Relaxed crystal structures

BaSn(BO3)2 (R-3c), relaxed in r2SCAN:
{"group": "R-3c", "cell": {"a": 5.034, "c": 35.227}, "sites": [["Ba", "6a", 0, 0, 0.25], ["Sn", "6b", 0, 0, 0], ["B", "12c", 0, 0, 0.3658], ["O", "36f", 0.2677, 0.3669, 0.0344]]}

BaTh(BO3)2 (R-3c), relaxed in r2SCAN:
{"group": "R-3c", "cell": {"a": 5.3, "c": 37.063}, "sites": [["Ba", "6a", 0, 0, 0.25], ["Th", "6b", 0, 0, 0], ["B", "12c", 0, 0, 0.3714], ["O", "36f", 0.2831, 0.3854, 0.0382]]}

BaMgSi2O6 (I4/m), relaxed in r2SCAN:
{"group": "I4/m", "cell": {"a": 7.192, "c": 10.893}, "sites": [["Ba", "4d", 0, 0.5, 0.25], ["Mg", "4e", 0, 0, 0.1403], ["Si", "8h", 0.2642, 0.2861, 0], ["O", "8h", 0.4871, 0.2382, 0], ["O", "16i", 0.1763, 0.2093, 0.1254]]}

BaSi(BO3)2 (C2/c), relaxed in r2SCAN:
{"group": "C2/c", "cell": {"a": 10.913, "b": 8.913, "c": 7.277, "beta": 129.88}, "sites": [["Ba", "4e", 0, 0.7748, 0.25], ["Si", "4e", 0, 0.237, 0.25], ["B", "8f", 0.261, 0.0658, 0.4012], ["O", "8f", 0.3896, 0.1673, 0.5049], ["O", "8f", 0.1092, 0.1331, 0.2213], ["O", "8f", 0.2758, 0.9244, 0.4578]]}

BaAl2SiO6 (P1), relaxed in r2SCAN:
{"group": "P1", "cell": {"a": 5.179, "b": 5.116, "c": 5.423, "alpha": 99.42, "beta": 104.92, "gamma": 96.93}, "sites": [["Ba", "1a", 0.62, 0.62, 0.62], ["Si", "1a", 0.3039, 0.8476, 0.0873], ["Al", "1a", 0.1329, 0.2672, 0.8193], ["Al", "1a", 0.8823, 0.1386, 0.2288], ["O", "1a", 0.5737, 0.032, 0.2999], ["O", "1a", 0.3728, 0.5435, 0.0334], ["O", "1a", 0.0702, 0.3602, 0.5174], ["O", "1a", 0.2533, 0.9589, 0.817], ["O", "1a", 0.845, 0.2363, 0.9287], ["O", "1a", 1.0377, 0.8511, 0.1883]]}
